Relaxed structures from a DFT study of SiClF adsorbed on Si-terminated tetragonal WSi2(112)

They can include metastable forms and reference structures, such as a clean host or a free molecule. Learned potentials proposed many of the starting structures, and made any amorphous part.

A slab (ClFSi61W24), relaxed in rev-vdW-DF2 with the first 48 atoms held:
87
Lattice="12.8777 0 0 -3.2607 9.6582 0 0 0 25" pbc="T T F"
Si 3.079 3.092 6
Si 9.518 3.092 6
Si -0.154 6.311 6
Si 6.285 6.311 6
Si 3.051 9.531 6
Si 9.49 9.531 6
Si 5.51 2.3 6.67
Si 11.949 2.3 6.67
Si 2.276 5.519 6.67
Si 8.715 5.519 6.67
Si -0.957 8.739 6.67
Si 5.482 8.739 6.67
W 1.479 1.485 7.322
W 7.918 1.485 7.322
W 4.685 4.705 7.322
W 11.124 4.705 7.322
W 1.451 7.924 7.322
W 7.89 7.924 7.322
Si 3.887 0.671 7.973
Si 10.326 0.671 7.973
Si 0.654 3.89 7.973
Si 7.093 3.89 7.973
Si 3.86 7.109 7.973
Si 10.299 7.109 7.973
Si 3.085 3.098 8.643
Si 9.524 3.098 8.643
Si -0.148 6.317 8.643
Si 6.29 6.317 8.643
Si 3.057 9.537 8.643
Si 9.496 9.537 8.643
W 5.493 2.283 9.294
W 11.932 2.283 9.294
W 2.26 5.503 9.294
W 8.699 5.503 9.294
W -0.973 8.722 9.294
W 5.465 8.722 9.294
Si 1.462 1.468 9.946
Si 7.901 1.468 9.946
Si 4.668 4.688 9.946
Si 11.107 4.688 9.946
Si 1.435 7.907 9.946
Si 7.874 7.907 9.946
Si 3.893 0.676 10.616
Si 10.332 0.676 10.616
Si 0.66 3.896 10.616
Si 7.099 3.896 10.616
Si 3.866 7.115 10.616
Si 10.304 7.115 10.616
W 3.075 3.089 11.275
W 9.517 3.094 11.279
W -0.162 6.313 11.279
W 6.275 6.308 11.271
W 3.053 9.524 11.268
W 9.494 9.515 11.272
Si 5.508 2.3 11.875
Si 11.948 2.294 11.881
Si 2.27 5.51 11.879
Si 8.691 5.531 11.854
Si 5.473 8.739 11.879
Si -0.97 8.727 11.96
Si 11.129 4.667 12.745
Si 1.467 7.919 12.67
Si 1.482 1.445 12.753
Si 7.897 1.447 12.764
Si 4.663 4.664 12.761
Si 7.86 7.891 12.767
W 3.937 0.699 13.175
W 10.354 0.7 13.174
W 0.689 3.924 13.185
W 7.11 3.921 13.178
W 3.878 7.141 13.181
W 10.305 7.138 13.253
Si 3.08 3.018 13.9
Si 9.538 3.004 13.9
Si -0.146 6.266 13.871
Si 6.277 6.27 13.888
Si 3.059 9.478 13.892
Si 9.48 9.496 13.866
Si 8.948 5.314 14.295
Si -0.663 2.175 14.391
Si 5.707 2.205 14.361
Si 2.527 5.39 14.377
Si 5.692 8.647 14.387
Si -0.416 8.6 14.631
Si -2.132 7.478 15.732
F 9.692 8.226 16.71
Cl -1.441 5.922 16.962

A slab (ClFSi61W24), relaxed in rev-vdW-DF2 with the first 48 atoms held:
87
Lattice="12.8777 0 0 -3.2607 9.6582 0 0 0 25" pbc="T T F"
Si 3.079 3.092 6
Si 9.518 3.092 6
Si -0.154 6.311 6
Si 6.285 6.311 6
Si 3.051 9.531 6
Si 9.49 9.531 6
Si 5.51 2.3 6.67
Si 11.949 2.3 6.67
Si 2.276 5.519 6.67
Si 8.715 5.519 6.67
Si -0.957 8.739 6.67
Si 5.482 8.739 6.67
W 1.479 1.485 7.322
W 7.918 1.485 7.322
W 4.685 4.705 7.322
W 11.124 4.705 7.322
W 1.451 7.924 7.322
W 7.89 7.924 7.322
Si 3.887 0.671 7.973
Si 10.326 0.671 7.973
Si 0.654 3.89 7.973
Si 7.093 3.89 7.973
Si 3.86 7.109 7.973
Si 10.299 7.109 7.973
Si 3.085 3.098 8.643
Si 9.524 3.098 8.643
Si -0.148 6.317 8.643
Si 6.29 6.317 8.643
Si 3.057 9.537 8.643
Si 9.496 9.537 8.643
W 5.493 2.283 9.294
W 11.932 2.283 9.294
W 2.26 5.503 9.294
W 8.699 5.503 9.294
W -0.973 8.722 9.294
W 5.465 8.722 9.294
Si 1.462 1.468 9.946
Si 7.901 1.468 9.946
Si 4.668 4.688 9.946
Si 11.107 4.688 9.946
Si 1.435 7.907 9.946
Si 7.874 7.907 9.946
Si 3.893 0.676 10.616
Si 10.332 0.676 10.616
Si 0.66 3.896 10.616
Si 7.099 3.896 10.616
Si 3.866 7.115 10.616
Si 10.304 7.115 10.616
W 3.075 3.098 11.279
W 9.512 3.087 11.273
W -0.153 6.305 11.275
W 6.282 6.31 11.284
W 3.051 9.524 11.271
W 9.486 9.523 11.273
Si 5.502 2.303 11.882
Si 11.937 2.294 11.872
Si 2.28 5.521 11.932
Si 8.707 5.513 11.883
Si -0.957 8.734 11.879
Si 5.461 8.745 11.887
Si 7.911 7.897 12.703
Si 1.464 1.442 12.759
Si 7.914 1.451 12.755
Si 4.654 4.682 12.771
Si 11.105 4.665 12.753
Si 1.443 7.878 12.771
W 3.918 0.699 13.178
W 10.371 0.72 13.18
W 0.657 3.907 13.161
W 7.119 3.922 13.183
W 10.332 7.143 13.184
W 3.908 7.166 13.245
Si 3.1 3.015 13.881
Si 9.517 3.034 13.893
Si 6.292 6.222 13.902
Si -0.149 6.259 13.889
Si 3.059 9.497 13.868
Si 9.508 9.481 13.893
Si 5.903 8.56 14.35
Si -0.69 2.194 14.371
Si 5.775 2.169 14.395
Si 8.99 5.385 14.385
Si -0.723 8.638 14.387
Si 2.352 5.209 14.544
Si 3.496 6.808 15.704
F 2.608 7.817 16.605
Cl 4.927 6.107 17.049

A slab (ClFSi61W24), relaxed in rev-vdW-DF2 with the first 48 atoms held:
87
Lattice="12.8777 0 0 -3.2607 9.6582 0 0 0 25" pbc="T T F"
Si 3.079 3.092 6
Si 9.518 3.092 6
Si -0.154 6.311 6
Si 6.285 6.311 6
Si 3.051 9.531 6
Si 9.49 9.531 6
Si 5.51 2.3 6.67
Si 11.949 2.3 6.67
Si 2.276 5.519 6.67
Si 8.715 5.519 6.67
Si -0.957 8.739 6.67
Si 5.482 8.739 6.67
W 1.479 1.485 7.322
W 7.918 1.485 7.322
W 4.685 4.705 7.322
W 11.124 4.705 7.322
W 1.451 7.924 7.322
W 7.89 7.924 7.322
Si 3.887 0.671 7.973
Si 10.326 0.671 7.973
Si 0.654 3.89 7.973
Si 7.093 3.89 7.973
Si 3.86 7.109 7.973
Si 10.299 7.109 7.973
Si 3.085 3.098 8.643
Si 9.524 3.098 8.643
Si -0.148 6.317 8.643
Si 6.29 6.317 8.643
Si 3.057 9.537 8.643
Si 9.496 9.537 8.643
W 5.493 2.283 9.294
W 11.932 2.283 9.294
W 2.26 5.503 9.294
W 8.699 5.503 9.294
W -0.973 8.722 9.294
W 5.465 8.722 9.294
Si 1.462 1.468 9.946
Si 7.901 1.468 9.946
Si 4.668 4.688 9.946
Si 11.107 4.688 9.946
Si 1.435 7.907 9.946
Si 7.874 7.907 9.946
Si 3.893 0.676 10.616
Si 10.332 0.676 10.616
Si 0.66 3.896 10.616
Si 7.099 3.896 10.616
Si 3.866 7.115 10.616
Si 10.304 7.115 10.616
W 3.081 3.085 11.276
W 9.515 3.09 11.285
W -0.158 6.304 11.273
W 6.284 6.304 11.27
W 3.047 9.536 11.278
W 9.484 9.526 11.274
Si 5.514 2.301 11.931
Si 11.94 2.294 11.883
Si 2.277 5.514 11.879
Si 8.694 5.525 11.886
Si -0.968 8.733 11.872
Si 5.475 8.742 11.881
Si 11.142 4.678 12.708
Si 1.462 1.446 12.754
Si 7.886 1.463 12.774
Si 4.677 4.659 12.774
Si 1.437 7.881 12.756
Si 7.887 7.89 12.753
W 3.892 0.687 13.161
W 10.352 0.702 13.184
W 0.688 3.924 13.184
W 7.14 3.947 13.248
W 3.892 7.138 13.177
W 10.343 7.159 13.18
Si 3.086 3.041 13.889
Si 9.531 3.008 13.9
Si -0.136 6.261 13.893
Si 6.293 6.274 13.869
Si 3.073 9.451 13.879
Si 9.489 9.474 13.894
Si -0.653 2.167 14.383
Si 2.512 5.418 14.386
Si 9.124 5.351 14.352
Si -0.716 8.631 14.37
Si 5.75 8.602 14.392
Si 5.592 1.986 14.543
Si 6.725 3.587 15.71
F 7.879 3.058 16.717
Cl 5.575 4.824 16.926

A slab (ClFSi61W24), relaxed in rev-vdW-DF2 with the first 48 atoms held:
87
Lattice="12.8777 0 0 -3.2607 9.6582 0 0 0 25" pbc="T T F"
Si 3.079 3.092 6
Si 9.518 3.092 6
Si -0.154 6.311 6
Si 6.285 6.311 6
Si 3.051 9.531 6
Si 9.49 9.531 6
Si 5.51 2.3 6.67
Si 11.949 2.3 6.67
Si 2.276 5.519 6.67
Si 8.715 5.519 6.67
Si -0.957 8.739 6.67
Si 5.482 8.739 6.67
W 1.479 1.485 7.322
W 7.918 1.485 7.322
W 4.685 4.705 7.322
W 11.124 4.705 7.322
W 1.451 7.924 7.322
W 7.89 7.924 7.322
Si 3.887 0.671 7.973
Si 10.326 0.671 7.973
Si 0.654 3.89 7.973
Si 7.093 3.89 7.973
Si 3.86 7.109 7.973
Si 10.299 7.109 7.973
Si 3.085 3.098 8.643
Si 9.524 3.098 8.643
Si -0.148 6.317 8.643
Si 6.29 6.317 8.643
Si 3.057 9.537 8.643
Si 9.496 9.537 8.643
W 5.493 2.283 9.294
W 11.932 2.283 9.294
W 2.26 5.503 9.294
W 8.699 5.503 9.294
W -0.973 8.722 9.294
W 5.465 8.722 9.294
Si 1.462 1.468 9.946
Si 7.901 1.468 9.946
Si 4.668 4.688 9.946
Si 11.107 4.688 9.946
Si 1.435 7.907 9.946
Si 7.874 7.907 9.946
Si 3.893 0.676 10.616
Si 10.332 0.676 10.616
Si 0.66 3.896 10.616
Si 7.099 3.896 10.616
Si 3.866 7.115 10.616
Si 10.304 7.115 10.616
W 3.07 3.092 11.27
W 9.515 3.093 11.272
W -0.165 6.311 11.274
W 6.294 6.306 11.288
W 3.065 9.54 11.326
W 9.491 9.522 11.267
Si 5.513 2.29 11.879
Si 11.948 2.3 11.873
Si 2.263 5.516 11.879
Si 8.709 5.507 11.881
Si -0.964 8.73 11.879
Si 5.464 8.741 11.928
Si 7.924 1.479 12.739
Si 4.631 4.686 12.733
Si 11.104 4.676 12.744
Si 7.905 7.901 12.69
Si 1.449 1.459 12.754
Si 1.404 7.89 12.753
W 3.91 0.706 13.175
W 10.378 0.697 13.158
W 0.68 3.923 13.189
W 7.121 3.921 13.185
W 3.873 7.119 13.162
W 10.32 7.139 13.186
Si 9.508 3.041 13.891
Si 3.019 3.101 13.884
Si 6.244 6.236 13.896
Si -0.185 6.314 13.895
Si 2.937 9.471 13.936
Si 9.475 9.516 13.883
Si 11.995 2.332 14.371
Si 5.368 2.545 14.363
Si 8.889 5.444 14.387
Si 2.247 5.673 14.388
Si -0.967 8.858 14.391
Si 5.874 8.535 14.46
Si 4.289 9.431 15.889
F 3.53 8.481 16.95
Cl 7.965 1.49 16.99

A slab (ClFSi61W24), relaxed in rev-vdW-DF2 with the first 48 atoms held:
87
Lattice="12.8777 0 0 -3.2607 9.6582 0 0 0 25" pbc="T T F"
Si 3.079 3.092 6
Si 9.518 3.092 6
Si -0.154 6.311 6
Si 6.285 6.311 6
Si 3.051 9.531 6
Si 9.49 9.531 6
Si 5.51 2.3 6.67
Si 11.949 2.3 6.67
Si 2.276 5.519 6.67
Si 8.715 5.519 6.67
Si -0.957 8.739 6.67
Si 5.482 8.739 6.67
W 1.479 1.485 7.322
W 7.918 1.485 7.322
W 4.685 4.705 7.322
W 11.124 4.705 7.322
W 1.451 7.924 7.322
W 7.89 7.924 7.322
Si 3.887 0.671 7.973
Si 10.326 0.671 7.973
Si 0.654 3.89 7.973
Si 7.093 3.89 7.973
Si 3.86 7.109 7.973
Si 10.299 7.109 7.973
Si 3.085 3.098 8.643
Si 9.524 3.098 8.643
Si -0.148 6.317 8.643
Si 6.29 6.317 8.643
Si 3.057 9.537 8.643
Si 9.496 9.537 8.643
W 5.493 2.283 9.294
W 11.932 2.283 9.294
W 2.26 5.503 9.294
W 8.699 5.503 9.294
W -0.973 8.722 9.294
W 5.465 8.722 9.294
Si 1.462 1.468 9.946
Si 7.901 1.468 9.946
Si 4.668 4.688 9.946
Si 11.107 4.688 9.946
Si 1.435 7.907 9.946
Si 7.874 7.907 9.946
Si 3.893 0.676 10.616
Si 10.332 0.676 10.616
Si 0.66 3.896 10.616
Si 7.099 3.896 10.616
Si 3.866 7.115 10.616
Si 10.304 7.115 10.616
W 3.08 3.09 11.278
W 9.502 3.091 11.269
W -0.155 6.308 11.274
W 6.288 6.303 11.278
W 3.047 9.527 11.269
W 9.484 9.536 11.265
Si 5.517 2.28 11.855
Si 11.942 2.298 11.879
Si 2.272 5.512 11.879
Si -0.959 8.741 11.876
Si 5.476 8.733 11.879
Si 8.707 5.503 11.957
Si 7.887 7.936 12.675
Si 1.438 1.468 12.767
Si 7.886 1.46 12.768
Si 4.649 4.705 12.751
Si 11.08 4.7 12.776
Si 1.416 7.906 12.756
W 3.915 0.69 13.178
W 10.359 0.686 13.176
W 0.677 3.923 13.183
W 3.901 7.14 13.181
W 10.33 7.16 13.173
W 7.123 3.896 13.254
Si 3 3.114 13.899
Si 9.499 3.076 13.87
Si -0.22 6.306 13.898
Si 6.252 6.314 13.869
Si 3.008 9.536 13.884
Si 9.444 9.538 13.886
Si 5.327 2.503 14.304
Si 11.873 2.48 14.389
Si 2.167 5.766 14.382
Si -1.039 8.916 14.366
Si 5.372 8.966 14.388
Si 8.593 6.027 14.621
Si 7.498 4.301 15.736
F 6.29 4.817 16.692
Cl 8.488 2.963 17.005
